Relaxed surfaces of TiCsTe2 (R-3m)

Miller indices refer to the conventional cell with roughly a = 4.1 Å, c = 26.2 Å. A slab's termination, or an adsorbate's site, needn't be the most stable one. Unless it was free, the lattice is the bulk crystal's, which may come from another functional.

A (10-14) slab (8 Cs, 16 Te and 8 Ti atoms), relaxed in r2SCAN+rVV10:
32
Lattice="4.1613 0 0 0 19.9873 0 0 0 26.4742" pbc="T T F"
Cs 2.081 0.096 8.011
Cs 2.081 10.09 8.011
Te 0 3.379 8.073
Te 0 13.372 8.073
Te 0 7.027 8.751
Te 0 17.02 8.751
Ti 2.081 5.094 8.941
Ti 2.081 15.088 8.941
Cs 0 1.807 11.43
Cs 0 11.8 11.43
Te 2.081 4.904 11.611
Ti 0 6.866 11.582
Te 2.081 14.897 11.611
Ti 0 16.86 11.582
Te 2.081 8.775 11.909
Te 2.081 18.769 11.909
Te 0 6.82 14.566
Te 0 16.813 14.566
Te 0 0.697 14.863
Ti 2.081 8.728 14.892
Te 0 10.691 14.863
Ti 2.081 18.722 14.892
Cs 2.081 3.795 15.044
Cs 2.081 13.788 15.044
Ti 0 0.507 17.534
Ti 0 10.501 17.534
Te 2.081 8.568 17.723
Te 2.081 18.562 17.723
Te 2.081 2.223 18.401
Te 2.081 12.216 18.401
Cs 0 5.505 18.463
Cs 0 15.498 18.463

A (11-23) slab (12 Cs, 24 Te and 12 Ti atoms, net moment 0.2 μB), relaxed in r2SCAN+rVV10 with the first 18 atoms held:
48
Lattice="7.2076 0 0 -2.4025 18.0126 0 0 0 28.5263" pbc="T T F"
Cs 4.805 4.263 12.239
Cs 3.604 13.269 12.239
Te 0 7.016 12.892
Te -1.201 16.022 12.892
Ti 2.403 8.526 13.251
Ti 1.201 17.532 13.251
Te 6.006 1.029 13.609
Te 4.805 10.035 13.609
Cs 1.201 3.782 14.263
Cs 0 12.788 14.263
Te 3.604 6.535 14.917
Te 2.403 15.542 14.917
Ti 6.006 8.045 15.275
Ti 4.805 17.051 15.275
Te 2.403 0.548 15.634
Te 1.201 9.555 15.634
Cs 4.805 3.301 16.288
Cs 3.604 12.308 16.288
Cs 4.953 7.432 7.196
Te 1.293 8.313 7.843
Te -1.211 17.692 8.719
Te 4.822 2.514 8.805
Cs 1.249 4.212 9.033
Te 4.809 10.755 9.377
Cs -0.125 14.062 9.358
Ti 3.422 0.569 9.792
Ti 2.621 9.33 9.802
Te 2.497 16.586 10.805
Te 3.605 7.213 10.971
Ti -2.208 17.962 11.343
Ti 5.764 8.978 11.382
Te 1.03 10.511 11.563
Te 2.3 1.678 11.866
Te -1.099 14.892 16.66
Te 0.171 6.06 16.964
Ti 2.645 7.593 17.145
Ti 1.007 16.622 17.183
Te 4.804 9.357 17.555
Te 3.509 17.997 17.721
Ti 5.787 7.241 18.724
Ti 4.986 16.002 18.734
Te 3.6 5.815 19.149
Cs 1.327 2.509 19.168
Cs -0.048 12.358 19.493
Te 3.587 14.057 19.721
Te 0.01 16.891 19.807
Te -0.091 8.257 20.683
Cs 3.456 9.139 21.33

A (1 0 -1 10) slab (10 Cs, 20 Te and 10 Ti atoms), relaxed in r2SCAN+rVV10:
40
Lattice="4.1613 0 0 0 29.7381 0 0 0 25.9665" pbc="T T F"
Cs 0 13.958 7.497
Cs 0 28.828 7.497
Te 0 10.533 8.377
Te 0 25.402 8.377
Te 0 6.965 9.264
Te 0 21.834 9.264
Ti 2.081 8.89 9.364
Ti 2.081 23.759 9.364
Cs 2.081 3.962 10.361
Te 2.081 13.538 10.354
Cs 2.081 18.831 10.361
Te 2.081 28.407 10.354
Ti 0 11.664 11.014
Ti 0 26.533 11.014
Te 2.081 9.915 11.856
Te 2.081 24.784 11.856
Te 0 1.504 12.303
Te 0 16.373 12.303
Cs 0 7.123 12.983
Ti 2.081 14.558 12.983
Cs 0 21.992 12.983
Ti 2.081 29.427 12.983
Te 0 12.743 13.664
Te 0 27.612 13.664
Te 2.081 4.331 14.111
Te 2.081 19.2 14.111
Ti 0 2.582 14.953
Ti 0 17.451 14.953
Te 2.081 0.708 15.612
Cs 2.081 10.284 15.605
Te 2.081 15.577 15.612
Cs 2.081 25.153 15.605
Ti 2.081 5.356 16.602
Ti 2.081 20.225 16.602
Te 0 7.281 16.703
Te 0 22.15 16.703
Te 0 3.713 17.59
Te 0 18.582 17.59
Cs 0 0.288 18.469
Cs 0 15.157 18.469

A (11-23) slab (12 Cs, 24 Te and 12 Ti atoms), relaxed in r2SCAN+rVV10 with the first 18 atoms held:
48
Lattice="7.2076 0 0 -2.4025 18.0126 0 0 0 29.2432" pbc="T T F"
Ti 0 0 12.597
Ti -1.201 9.006 12.597
Te 2.403 1.51 12.956
Te 1.201 10.516 12.956
Cs 4.805 4.263 13.609
Cs 3.604 13.269 13.609
Te 0 7.016 14.263
Te -1.201 16.022 14.263
Ti 2.403 8.526 14.622
Ti 1.201 17.532 14.622
Te 6.006 1.029 14.98
Te 4.805 10.035 14.98
Cs 1.201 3.782 15.634
Cs 0 12.788 15.634
Te 3.604 6.535 16.288
Te 2.403 15.542 16.288
Ti 6.006 8.045 16.646
Ti 4.805 17.051 16.646
Cs 5.333 3.722 7.77
Te 2.774 17.988 7.979
Te 2.006 2.195 8.662
Cs 3.119 14.653 9.11
Ti 0.064 0.595 9.415
Cs -0.095 12.201 9.815
Te 3.678 10.964 9.874
Te -0.076 8.278 9.985
Te -1.074 16.503 10.421
Ti 3.413 0.442 10.571
Ti 2.181 9.165 10.994
Te 5.849 2.039 11.122
Cs 1.154 4.849 11.197
Te 3.691 7.381 12.207
Te 2.361 16.505 12.222
Te 2.315 0.665 17.036
Te 1.243 9.552 17.022
Cs 4.853 3.195 18.046
Te 0.157 6.006 18.121
Ti 1.421 16.893 18.248
Ti 2.594 7.603 18.672
Te 4.678 9.555 18.822
Te 3.678 17.778 19.259
Cs 3.695 13.852 19.422
Te -0.079 15.092 19.361
Ti 5.943 7.45 19.828
Cs 0.482 11.404 20.134
Te 4 5.849 20.581
Te 0.831 8.069 21.264
Cs 0.673 4.322 21.471

A (11-26) slab (12 Cs, 24 Te and 12 Ti atoms), relaxed in r2SCAN+rVV10 with the first 20 atoms held:
48
Lattice="7.2076 0 0 -2.4025 19.4011 0 0 0 27.1087" pbc="T T F"
Te 6.006 4.079 11.401
Te 1.201 13.78 11.401
Te 4.805 0.383 11.949
Te 0 10.084 11.949
Ti 0 1.785 12.615
Cs 1.201 6.635 12.615
Ti 2.403 11.486 12.615
Cs 3.604 16.336 12.615
Te 2.403 3.187 13.28
Te 4.805 12.887 13.28
Te 3.604 9.191 13.828
Te -1.201 18.892 13.828
Ti 3.604 0.893 14.494
Cs 4.805 5.743 14.494
Ti -1.201 10.593 14.494
Cs 0 15.443 14.494
Te 6.006 2.294 15.16
Te 1.201 11.995 15.16
Te 0 8.299 15.708
Te 2.403 17.999 15.708
Cs 3.033 2.523 6.594
Cs 5.436 12.224 6.594
Te 6.577 3.543 7.175
Te 1.772 13.243 7.175
Cs 5.727 7.189 9.236
Cs 0.922 16.89 9.236
Ti 0.496 3.336 9.484
Te 2.628 4.902 9.507
Ti 2.898 13.036 9.484
Te 5.03 14.603 9.507
Te 1.362 0.912 10.102
Te 3.764 10.613 10.102
Ti 3.438 2.624 10.956
Ti -1.367 12.325 10.956
Ti 0.166 0.053 16.153
Ti 2.569 9.754 16.153
Te 2.242 1.766 17.007
Te 4.645 11.466 17.007
Te 3.379 7.476 17.602
Ti 5.51 9.042 17.625
Te -1.427 17.176 17.602
Ti 0.705 18.743 17.625
Cs 0.279 5.189 17.873
Cs 2.682 14.89 17.873
Te -0.571 8.835 19.933
Te 1.831 18.536 19.933
Cs 0.571 0.154 20.515
Cs 2.973 9.855 20.515

A (0001) slab (4 Cs, 8 Te and 4 Ti atoms), relaxed in r2SCAN+rVV10:
16
Lattice="4.1613 0 0 0 7.2076 0 0 0 33.9053" pbc="T T F"
Cs 0 6.941 8.527
Te 0 2.437 10.871
Te 2.081 5.962 11.166
Ti 2.081 1.353 12.515
Ti 0 4.627 12.6
Te 0 0.009 14.023
Te 2.081 3.591 14.198
Cs 0 2.403 16.953
Cs 2.081 6.007 16.953
Te 2.081 1.215 19.707
Te 0 4.797 19.883
Ti 0 0.178 21.306
Ti 2.081 3.453 21.391
Te 2.081 6.051 22.74
Te 0 2.368 23.034
Cs 0 5.07 25.379
